Relaxed point defects in ZnAlSbTe (R3m)

Each is one defect in a periodic cell, named by the atoms that it adds and removes. Nearby atoms may have rearranged, and its site needn't be the most stable one. Unless it was free, the lattice is the bulk crystal's, which may come from another functional.

Ho in place of one Zn atom (Al12HoSb12Te12Zn11, charge -1), loosely relaxed in r2SCAN+rVV10:
48
Lattice="-8.6607 2.5001 -7.0657 -2.1652 -8.7504 -7.0657 -10.8258 1.2501 7.0657" pbc="T T T"
Sb -10.868 -6.311 -11.368
Al -10.843 -3.779 -10.638
Te -4.508 -7.426 -8.061
Te -8.699 -0.453 -8.105
Te -10.817 -3.837 -7.978
Te -15.045 -3.745 -8.028
Te -6.478 -3.58 -7.999
Zn -17.165 -5.079 -7.136
Zn -12.958 -5.075 -7.068
Zn -8.517 -4.952 -7.138
Zn -4.45 -4.929 -7.104
Zn -15.174 -1.27 -7.066
Zn -10.942 -1.347 -7.057
Sb -17.383 -5.045 -4.518
Sb -13.015 -5.036 -4.463
Sb -8.631 -5.005 -4.527
Sb -4.322 -5.023 -4.493
Sb -19.489 -1.347 -4.513
Sb -15.19 -1.3 -4.468
Sb -6.505 -1.34 -4.518
Sb -10.844 -1.288 -4.448
Sb -13.004 2.465 -4.446
Al -15.213 -6.272 -3.652
Al -10.791 -6.264 -3.708
Al -6.482 -6.264 -3.618
Al -13.01 -2.527 -3.599
Al -8.651 -2.52 -3.601
Al -4.366 -2.526 -3.593
Al -6.518 1.131 -3.554
Al -15.167 1.209 -3.588
Al -17.329 -2.573 -3.538
Al -10.875 1.201 -3.526
Te -10.54 -6.133 -1.077
Te -15.112 1.18 -0.961
Te -13.016 -2.554 -0.942
Te -8.644 -2.484 -0.94
Te -4.363 -2.526 -0.931
Te -10.831 1.173 -0.881
Te -6.495 1.256 -0.878
Ho -19.381 3.564 -0.189
Zn -10.815 -3.709 -0.032
Zn -13.006 -0.057 -0.003
Zn -4.395 -0.053 0.027
Zn -8.633 -0.015 0.041
Zn -17.283 1.869 0.654
Sb -8.704 -0.066 2.643
Sb -13.023 -0.041 2.597
Al -10.899 -1.357 3.437

Ho in place of one Zn atom (Al12HoSb12Te12Zn11, charge -3), loosely relaxed in r2SCAN+rVV10:
48
Lattice="-8.6607 2.5001 -7.0657 -2.1652 -8.7504 -7.0657 -10.8258 1.2501 7.0657" pbc="T T T"
Sb -10.837 -6.257 -11.36
Al -10.722 -3.721 -10.677
Te -8.723 -0.555 -8.104
Te -4.556 -7.471 -8.05
Te -15.083 -3.795 -8.042
Te -10.858 -3.842 -7.98
Te -6.503 -3.624 -8.048
Zn -8.55 -4.963 -7.151
Zn -17.249 -5.117 -7.109
Zn -12.978 -5.104 -7.081
Zn -4.496 -4.975 -7.125
Zn -15.19 -1.305 -7.074
Zn -10.929 -1.364 -7.008
Sb -12.982 -5.115 -4.482
Sb -4.303 -5.086 -4.504
Sb -17.31 -5.04 -4.503
Sb -8.598 -4.994 -4.537
Sb -15.212 -1.355 -4.474
Sb -6.463 -1.354 -4.48
Sb -12.978 2.434 -4.462
Sb -10.846 -1.307 -4.411
Sb -19.515 -1.013 -4.402
Al -10.729 -6.316 -3.706
Al -15.179 -6.394 -3.644
Al -6.469 -6.292 -3.632
Al -13.029 -2.602 -3.621
Al -4.338 -2.592 -3.587
Al -17.472 -2.526 -3.624
Al -8.621 -2.523 -3.601
Al -15.137 1.164 -3.618
Al -6.478 1.161 -3.646
Al -10.816 1.211 -3.547
Te -10.569 -6.17 -1.072
Te -13.028 -2.654 -0.973
Te -8.679 -2.545 -0.952
Te -15.117 1.142 -0.993
Te -4.367 -2.562 -0.919
Te -10.858 1.135 -0.901
Te -6.513 1.244 -0.934
Ho -19.408 3.47 -0.24
Zn -13.03 -0.149 -0.069
Zn -8.629 -0.055 -0.048
Zn -4.435 -0.063 0.011
Zn -10.832 -3.832 0.124
Zn -17.337 1.738 0.602
Sb -12.999 -0.168 2.531
Sb -8.613 -0.084 2.541
Al -10.825 0.123 4.023

Ho in place of one Zn atom (Al12HoSb12Te12Zn11, charge -2, atomic moments summing to 0.4 μB), loosely relaxed in r2SCAN+rVV10:
48
Lattice="-8.6607 2.5001 -7.0657 -2.1652 -8.7504 -7.0657 -10.8258 1.2501 7.0657" pbc="T T T"
Sb -10.82 -6.273 -11.544
Al -10.81 -3.796 -10.646
Te -8.703 -0.644 -8.075
Te -4.55 -7.437 -8.02
Te -10.858 -3.879 -7.965
Te -15.05 -3.751 -8.032
Te -6.464 -3.621 -8.011
Zn -17.177 -5.066 -7.13
Zn -8.528 -4.94 -7.117
Zn -4.437 -4.943 -7.093
Zn -15.175 -1.272 -7.072
Zn -12.986 -5.102 -7.034
Zn -10.992 -1.391 -7.034
Sb -17.343 -5.058 -4.511
Sb -8.625 -5.001 -4.508
Sb -4.296 -5.027 -4.488
Sb -19.483 -1.279 -4.494
Sb -15.182 -1.3 -4.473
Sb -6.488 -1.319 -4.518
Sb -12.998 -5.051 -4.432
Sb -10.839 -1.263 -4.436
Sb -12.986 2.472 -4.445
Al -15.175 -6.294 -3.591
Al -10.787 -6.274 -3.633
Al -6.463 -6.254 -3.625
Al -17.334 -2.57 -3.561
Al -13.001 -2.529 -3.605
Al -8.634 -2.502 -3.617
Al -4.352 -2.521 -3.612
Al -15.146 1.212 -3.601
Al -6.518 1.168 -3.581
Al -10.798 1.257 -3.568
Te -10.575 -6.15 -1.019
Te -8.643 -2.482 -0.953
Te -15.116 1.187 -0.973
Te -13.009 -2.567 -0.945
Te -4.368 -2.516 -0.94
Te -10.83 1.169 -0.909
Te -6.527 1.282 -0.904
Zn -10.797 -3.725 -0.014
Zn -13.017 -0.063 -0.026
Zn -8.628 -0.013 0.035
Zn -4.45 -0.036 0.031
Zn -17.33 1.862 0.625
Sb -8.674 -0.052 2.634
Sb -13.01 -0.041 2.583
Al -10.864 -1.272 3.505
Ho -10.772 0.909 6.613

Ho in place of one Zn atom (Al25HoSb25Te25Zn24, charge +1), relaxed in r2SCAN+rVV10:
100
Lattice="-10.8258 -6.2503 7.0657 0 12.5006 7.0657 -10.8258 6.2503 -7.0657" pbc="T T T"
Sb -10.823 6.251 -4.308
Al -13.021 4.981 -3.543
Al -8.627 4.98 -3.542
Al -10.825 8.789 -3.541
Te -19.218 1.402 -1.017
Te -2.404 1.387 -1.01
Te -10.824 15.979 -1.01
Te -15.104 1.255 -0.931
Te -10.819 1.255 -0.927
Te -6.531 1.253 -0.935
Te -17.291 5.043 -0.932
Te -13 4.997 -0.898
Te -8.644 4.993 -0.897
Te -4.356 5.032 -0.936
Te -6.5 8.747 -0.931
Te -15.151 8.755 -0.927
Te -10.825 8.77 -0.896
Te -13.007 12.468 -0.935
Te -8.648 12.463 -0.935
Zn -15.162 3.747 0.027
Zn -10.821 3.747 0.014
Zn -6.485 3.742 0.024
Zn -12.993 7.508 0.014
Zn -8.658 7.503 0.01
Zn -10.829 11.264 0.025
Sb -17.317 -0.002 2.62
Sb -12.986 0.002 2.603
Sb -8.661 0.001 2.601
Sb -4.33 0.004 2.623
Sb -19.483 3.749 2.619
Sb -15.157 3.748 2.621
Sb -6.492 3.747 2.619
Sb -10.823 3.751 2.614
Sb -2.165 3.754 2.62
Sb -17.315 7.499 2.604
Sb -12.988 7.5 2.615
Sb -8.662 7.498 2.611
Sb -4.338 7.497 2.6
Sb -15.153 11.247 2.603
Sb -6.502 11.244 2.601
Sb -10.826 11.253 2.619
Sb -12.985 14.996 2.621
Sb -8.656 14.996 2.621
Al -4.335 9.998 3.448
Al -15.145 -1.248 3.472
Al -10.824 -1.247 3.457
Al -6.503 -1.246 3.473
Al -17.315 2.501 3.482
Al -12.987 2.5 3.471
Al -8.66 2.499 3.471
Al -4.334 2.506 3.486
Al -6.5 6.249 3.473
Al -19.477 6.255 3.472
Al -15.152 6.25 3.472
Al -10.825 6.25 3.477
Al -2.175 6.26 3.472
Al -17.318 9.998 3.456
Al -12.99 9.999 3.473
Al -8.664 9.996 3.474
Al -15.155 13.74 3.473
Al -10.82 13.743 3.485
Al -6.49 13.737 3.471
Te -10.825 -1.251 6.115
Te -12.994 2.499 6.127
Te -8.661 2.499 6.127
Te -15.159 6.245 6.129
Te -10.829 6.249 6.135
Te -6.501 6.248 6.13
Te -17.321 10 6.114
Te -12.991 10.001 6.129
Te -8.667 9.998 6.132
Te -4.329 10.001 6.105
Zn -10.829 1.25 7.035
Zn -12.992 4.998 7.049
Zn -15.157 8.745 7.034
Zn -6.495 8.751 7.025
Zn -13.017 -2.385 7.096
Zn -8.629 -2.371 7.094
Zn -15.163 1.27 7.065
Zn -6.49 1.282 7.069
Zn -17.309 4.983 7.065
Zn -8.668 4.996 7.052
Zn -4.348 4.992 7.068
Zn -19.399 8.67 7.096
Zn -10.832 8.744 7.054
Zn -2.258 8.675 7.097
Zn -17.191 12.459 7.095
Zn -12.959 12.49 7.068
Zn -8.677 12.491 7.066
Zn -4.444 12.456 7.1
Sb -10.825 1.21 9.632
Sb -15.186 8.768 9.63
Sb -6.456 8.772 9.621
Sb -12.993 4.997 9.658
Sb -8.658 4.998 9.663
Sb -10.823 8.751 9.665
Al -8.621 7.521 10.444
Al -10.826 3.713 10.451
Al -13.022 7.516 10.451
Ho -10.804 6.267 13.95

Ho in place of one Zn atom (Al25HoSb25Te25Zn24, atomic moments summing to 0.5 μB), relaxed in r2SCAN+rVV10:
100
Lattice="-10.8258 -6.2503 7.0657 0 12.5006 7.0657 -10.8258 6.2503 -7.0657" pbc="T T T"
Sb -10.823 6.268 -4.314
Al -13.001 5.005 -3.542
Al -8.645 5.003 -3.548
Al -10.827 8.769 -3.514
Te -19.244 1.386 -1.007
Te -2.406 1.391 -1.009
Te -10.827 15.942 -1.016
Te -15.094 1.262 -0.93
Te -10.822 1.266 -0.924
Te -6.548 1.257 -0.931
Te -17.304 5.027 -0.93
Te -13.007 5.005 -0.892
Te -8.644 5 -0.896
Te -4.352 5.029 -0.934
Te -15.156 8.749 -0.925
Te -6.499 8.747 -0.927
Te -10.828 8.795 -0.865
Te -13.017 12.466 -0.932
Te -8.644 12.464 -0.937
Zn -17.212 0 0.014
Zn -12.96 -0.001 0.005
Zn -8.684 -0.003 0.002
Zn -4.432 -0.009 0.026
Zn -6.489 3.747 0.023
Zn -19.464 3.839 0.032
Zn -15.164 3.751 0.029
Zn -10.823 3.759 0.013
Zn -2.191 3.839 0.033
Zn -12.99 7.514 0.023
Zn -8.664 7.507 0.014
Zn -6.485 11.236 0.002
Zn -10.83 11.284 0.042
Sb -17.322 -0.001 2.616
Sb -12.986 0 2.606
Sb -8.662 -0.003 2.604
Sb -4.329 0 2.624
Sb -19.493 3.744 2.624
Sb -15.162 3.747 2.625
Sb -6.488 3.746 2.621
Sb -10.821 3.754 2.615
Sb -2.159 3.751 2.627
Sb -17.32 7.504 2.604
Sb -12.992 7.509 2.624
Sb -8.66 7.504 2.616
Sb -4.333 7.505 2.603
Sb -15.156 11.258 2.608
Sb -10.827 11.274 2.636
Sb -6.501 11.253 2.605
Sb -12.984 15.019 2.616
Sb -8.663 15.016 2.614
Al -10.826 -1.255 3.456
Al -15.155 -1.247 3.467
Al -6.497 -1.249 3.47
Al -17.324 2.499 3.481
Al -12.989 2.501 3.469
Al -8.659 2.498 3.47
Al -4.327 2.503 3.483
Al -19.483 6.248 3.467
Al -15.157 6.252 3.471
Al -10.826 6.254 3.476
Al -6.496 6.251 3.471
Al -2.17 6.255 3.47
Al -17.323 10.006 3.458
Al -12.991 10.011 3.48
Al -8.665 10.006 3.477
Al -4.331 10.007 3.454
Al -15.144 13.759 3.474
Al -10.824 13.768 3.486
Al -6.505 13.753 3.472
Te -10.826 -1.269 6.109
Te -12.99 2.502 6.126
Te -8.662 2.499 6.127
Te -6.503 6.25 6.128
Te -15.158 6.252 6.128
Te -10.829 6.253 6.132
Te -17.323 10.014 6.112
Te -12.99 10.005 6.137
Te -8.671 10 6.135
Te -4.335 10.014 6.11
Zn -10.828 1.227 7.023
Zn -15.167 8.758 7.035
Zn -6.493 8.758 7.028
Zn -15.16 1.265 7.066
Zn -6.494 1.267 7.069
Zn -12.992 5.001 7.057
Zn -8.67 4.998 7.057
Zn -4.352 4.986 7.071
Zn -19.411 8.681 7.086
Zn -10.832 8.747 7.071
Zn -2.256 8.681 7.093
Sb -10.825 1.207 9.613
Sb -15.189 8.764 9.629
Sb -6.456 8.767 9.621
Sb -12.988 5 9.661
Sb -8.662 5.002 9.662
Sb -10.824 8.742 9.678
Al -10.825 3.698 10.461
Al -13.026 7.519 10.474
Al -8.618 7.522 10.473
Ho -10.825 6.223 13.957

Ho in place of one Zn atom (Al12HoSb12Te12Zn11, charge +1), loosely relaxed in HSE06:
48
Lattice="-8.6607 2.5001 -7.0657 -2.1652 -8.7504 -7.0657 -10.8258 1.2501 7.0657" pbc="T T T"
Sb -10.84 -6.259 -11.334
Al -10.83 -3.717 -10.619
Te -4.533 -7.434 -8.07
Te -8.7 -0.21 -8.072
Te -10.828 -3.765 -7.98
Te -15.106 -3.746 -8.012
Te -6.485 -3.746 -8.039
Zn -17.211 -5.039 -7.066
Zn -12.986 -5.025 -7.056
Zn -8.636 -4.983 -7.093
Zn -4.348 -4.945 -7.042
Zn -10.931 -1.306 -7.011
Zn -6.454 -1.295 -7.041
Sb -17.345 -4.988 -4.473
Sb -8.627 -4.981 -4.495
Sb -19.489 -1.281 -4.474
Sb -15.15 -1.246 -4.46
Sb -12.998 -4.996 -4.444
Sb -4.332 -4.999 -4.441
Sb -10.832 -1.249 -4.418
Sb -6.499 -1.249 -4.441
Sb -12.995 2.497 -4.415
Al -15.179 -6.244 -3.663
Al -10.793 -6.231 -3.703
Al -6.493 -6.247 -3.596
Al -17.302 -2.49 -3.619
Al -12.997 -2.498 -3.595
Al -8.659 -2.499 -3.598
Al -4.338 -2.502 -3.588
Al -15.158 1.245 -3.594
Al -6.468 1.232 -3.553
Al -10.863 1.23 -3.527
Te -10.572 -6.11 -1.051
Te -13.002 -2.508 -0.946
Te -8.635 -2.46 -0.949
Te -4.354 -2.511 -0.94
Te -15.166 1.241 -0.946
Te -10.866 1.228 -0.893
Te -6.513 1.258 -0.913
Ho -12.932 -7.467 -0.111
Zn -6.514 -3.759 0.002
Zn -10.803 -3.645 -0.002
Zn -13.027 -0.024 0.018
Zn -8.682 0.014 0.008
Zn -4.439 -0.059 0.058
Sb -13.007 -0.009 2.622
Sb -8.661 -0.008 2.619
Al -10.832 -1.276 3.399

Ho in place of one Zn atom (Al12HoSb12Te12Zn11, atomic moments summing to 0.4 μB), loosely relaxed in HSE06:
48
Lattice="-8.6607 2.5001 -7.0657 -2.1652 -8.7504 -7.0657 -10.8258 1.2501 7.0657" pbc="T T T"
Sb -10.787 -6.229 -11.445
Al -10.785 -3.73 -10.632
Te -4.672 -7.372 -8.083
Te -8.717 -0.358 -8.084
Te -15.114 -3.753 -8.022
Te -10.854 -3.808 -7.98
Te -6.49 -3.748 -8.042
Zn -17.255 -4.994 -7.076
Zn -8.638 -4.987 -7.084
Zn -13.008 -5.049 -7.038
Zn -4.345 -4.926 -7.033
Zn -10.961 -1.363 -6.993
Zn -6.439 -1.301 -7.033
Sb -17.313 -4.974 -4.484
Sb -8.601 -4.967 -4.488
Sb -19.462 -1.255 -4.486
Sb -15.131 -1.234 -4.466
Sb -12.966 -4.988 -4.433
Sb -4.297 -4.992 -4.436
Sb -10.816 -1.229 -4.408
Sb -6.472 -1.227 -4.437
Sb -12.97 2.498 -4.408
Al -15.148 -6.222 -3.647
Al -10.761 -6.212 -3.628
Al -6.462 -6.237 -3.606
Al -17.285 -2.478 -3.627
Al -12.978 -2.484 -3.591
Al -8.633 -2.479 -3.606
Al -4.32 -2.494 -3.584
Al -15.137 1.255 -3.591
Al -6.455 1.274 -3.571
Al -10.786 1.275 -3.541
Te -10.674 -6.167 -0.991
Te -8.644 -2.469 -0.956
Te -12.991 -2.508 -0.939
Te -4.357 -2.515 -0.932
Te -10.884 1.214 -0.898
Te -15.166 1.254 -0.939
Te -6.562 1.256 -0.919
Zn -6.52 -3.767 -0.005
Zn -10.79 -3.7 -0.013
Zn -13.043 -0.028 0.035
Zn -8.709 0.004 0.026
Zn -4.503 -0.059 0.075
Sb -12.989 0.003 2.639
Sb -8.638 0.016 2.632
Al -10.799 -1.255 3.419
Ho -10.931 1.175 6.819

Ho in place of one Zn atom (Al12HoSb12Te12Zn11, charge -1), loosely relaxed in HSE06:
48
Lattice="-8.6607 2.5001 -7.0657 -2.1652 -8.7504 -7.0657 -10.8258 1.2501 7.0657" pbc="T T T"
Sb -10.868 -6.306 -11.357
Al -10.845 -3.773 -10.638
Te -4.476 -7.443 -8.068
Te -8.695 -0.444 -8.118
Te -10.811 -3.829 -7.985
Te -15.057 -3.749 -8.037
Te -6.494 -3.542 -7.999
Zn -17.178 -5.085 -7.135
Zn -12.961 -5.07 -7.07
Zn -8.512 -4.953 -7.139
Zn -4.467 -4.93 -7.116
Zn -15.175 -1.273 -7.062
Zn -10.936 -1.342 -7.055
Sb -17.381 -5.047 -4.511
Sb -13.012 -5.036 -4.458
Sb -8.629 -5.005 -4.523
Sb -4.324 -5.022 -4.496
Sb -19.485 -1.346 -4.498
Sb -15.193 -1.296 -4.457
Sb -6.502 -1.334 -4.486
Sb -10.843 -1.285 -4.44
Sb -13.001 2.471 -4.438
Al -10.79 -6.263 -3.708
Al -15.209 -6.271 -3.65
Al -6.48 -6.261 -3.619
Al -13.012 -2.527 -3.603
Al -8.65 -2.52 -3.605
Al -4.362 -2.529 -3.593
Al -6.519 1.141 -3.554
Al -15.164 1.214 -3.595
Al -17.325 -2.577 -3.528
Al -10.873 1.203 -3.528
Te -10.568 -6.153 -1.079
Te -13.02 -2.56 -0.952
Te -15.111 1.175 -0.979
Te -8.649 -2.49 -0.946
Te -4.362 -2.527 -0.938
Te -10.835 1.176 -0.889
Te -6.486 1.254 -0.882
Ho -19.377 3.56 -0.172
Zn -10.82 -3.721 -0.028
Zn -13.011 -0.061 -0.003
Zn -4.38 -0.052 0.027
Zn -8.632 -0.013 0.034
Zn -17.281 1.832 0.647
Sb -8.703 -0.063 2.643
Sb -13.025 -0.039 2.6
Al -10.898 -1.35 3.432

Ho in place of one Zn atom (Al12HoSb12Te12Zn11, charge -2, atomic moments summing to 0.3 μB), loosely relaxed in HSE06:
48
Lattice="-8.6607 2.5001 -7.0657 -2.1652 -8.7504 -7.0657 -10.8258 1.2501 7.0657" pbc="T T T"
Sb -10.829 -6.267 -11.554
Al -10.81 -3.794 -10.652
Te -8.687 -0.652 -8.092
Te -4.517 -7.456 -8.016
Te -10.843 -3.865 -7.976
Te -15.052 -3.757 -8.041
Te -6.479 -3.568 -8.011
Zn -17.189 -5.073 -7.13
Zn -8.517 -4.941 -7.124
Zn -4.457 -4.944 -7.102
Zn -15.182 -1.275 -7.071
Zn -12.978 -5.101 -7.038
Zn -10.986 -1.381 -7.037
Sb -17.344 -5.059 -4.507
Sb -8.623 -4.997 -4.511
Sb -4.298 -5.027 -4.488
Sb -19.475 -1.283 -4.476
Sb -15.184 -1.298 -4.464
Sb -6.488 -1.309 -4.482
Sb -12.995 -5.052 -4.426
Sb -10.837 -1.27 -4.432
Sb -12.978 2.479 -4.438
Al -15.173 -6.288 -3.585
Al -10.785 -6.27 -3.631
Al -6.463 -6.248 -3.628
Al -17.329 -2.574 -3.551
Al -13.003 -2.531 -3.604
Al -8.632 -2.503 -3.618
Al -4.352 -2.524 -3.614
Al -15.139 1.216 -3.61
Al -6.527 1.187 -3.586
Al -10.794 1.255 -3.579
Te -10.598 -6.161 -1.018
Te -8.651 -2.482 -0.958
Te -15.111 1.18 -0.992
Te -13.017 -2.573 -0.949
Te -4.374 -2.52 -0.949
Te -10.839 1.168 -0.925
Te -6.522 1.273 -0.908
Zn -10.803 -3.73 -0.003
Zn -13.021 -0.069 -0.018
Zn -8.635 -0.011 0.037
Zn -4.436 -0.039 0.032
Zn -17.329 1.827 0.622
Sb -13.014 -0.034 2.596
Sb -8.675 -0.05 2.648
Al -10.868 -1.272 3.5
Ho -10.767 0.908 6.633

Ho in place of one Zn atom (Al12HoSb12Te12Zn11, charge -3), loosely relaxed in HSE06:
48
Lattice="-8.6607 2.5001 -7.0657 -2.1652 -8.7504 -7.0657 -10.8258 1.2501 7.0657" pbc="T T T"
Sb -10.855 -6.271 -11.383
Al -10.711 -3.737 -10.691
Te -6.515 -3.581 -8.059
Te -8.713 -0.562 -8.128
Te -4.525 -7.487 -8.046
Te -15.088 -3.796 -8.049
Te -10.848 -3.836 -7.997
Zn -8.541 -4.961 -7.156
Zn -17.258 -5.125 -7.104
Zn -12.974 -5.101 -7.078
Zn -4.512 -4.972 -7.129
Zn -15.193 -1.305 -7.072
Zn -10.919 -1.36 -7.009
Sb -12.989 -5.115 -4.465
Sb -4.288 -5.081 -4.501
Sb -17.313 -5.04 -4.493
Sb -8.595 -4.991 -4.536
Sb -15.22 -1.351 -4.463
Sb -12.974 2.444 -4.454
Sb -10.848 -1.316 -4.404
Sb -6.467 -1.346 -4.449
Sb -19.512 -1.002 -4.372
Al -10.728 -6.314 -3.715
Al -6.489 1.176 -3.656
Al -15.187 -6.388 -3.635
Al -6.461 -6.281 -3.636
Al -13.033 -2.597 -3.613
Al -4.335 -2.588 -3.59
Al -17.479 -2.529 -3.622
Al -8.622 -2.525 -3.599
Al -15.137 1.171 -3.625
Al -10.822 1.201 -3.551
Te -10.577 -6.178 -1.088
Te -13.025 -2.66 -0.964
Te -8.688 -2.547 -0.952
Te -15.112 1.136 -1.009
Te -4.364 -2.563 -0.929
Te -10.86 1.135 -0.907
Te -6.509 1.244 -0.947
Ho -19.397 3.463 -0.247
Zn -13.029 -0.153 -0.057
Zn -8.629 -0.053 -0.043
Zn -4.428 -0.06 0.01
Zn -10.831 -3.838 0.142
Zn -17.34 1.703 0.595
Sb -13.002 -0.156 2.547
Sb -8.617 -0.082 2.549
Al -10.827 0.11 4.026
